Relaxed structures from a DFT study of gaseous Si(vinyl)4; name: tetravinylsilane

They can include metastable forms and fragments. An ion may have rearranged or come apart. Learned potentials proposed many of the starting structures.

The neutral form of Si(vinyl)4 (8 C, 12 H and 1 Si atoms, singlet), relaxed in ωB97X-D3(BJ):
21
pbc="F F F"
Si 0.278 0.087 0.182
C -1.999 1.406 1.215
C -0.786 0.903 1.478
H -2.426 1.367 0.206
H -2.619 1.879 1.987
H -0.411 0.971 2.508
C 2.77 1.113 -0.69
C 2.033 0.7 0.348
H 3.805 1.458 -0.575
H 2.369 1.122 -1.711
H 2.495 0.712 1.345
C -0.963 -0.394 -2.31
C -0.366 0.503 -1.517
H -1.353 -0.135 -3.303
H -1.093 -1.437 -1.995
H -0.27 1.535 -1.883
C -0.641 -2.376 1.229
C 0.244 -1.761 0.435
H -1.4 -1.809 1.781
H -0.651 -3.465 1.365
H 0.984 -2.378 -0.094

The cation of Si(vinyl)4 (8 C, 12 H and 1 Si atoms, charge +1, doublet), relaxed in ωB97X-D3(BJ):
21
pbc="F F F"
Si -0.768 -0.228 0.157
C -1.892 2.096 1.092
C -1.031 1.099 1.362
H -2.428 2.165 0.139
H -2.103 2.886 1.82
H -0.53 1.068 2.336
C 3.089 0.767 0.121
C 2.098 0.025 0.718
H 3.716 1.444 0.705
H 3.285 0.69 -0.953
H 1.939 0.128 1.799
C -1.692 -1.244 -2.237
C -1.525 -0.138 -1.492
H -2.158 -1.204 -3.228
H -1.379 -2.237 -1.895
H -1.866 0.826 -1.883
C 0.201 -1.715 0.642
C 1.279 -0.887 0.009
H -0.023 -2.649 0.115
H 0.3 -1.846 1.726
H 1.487 -1.047 -1.055
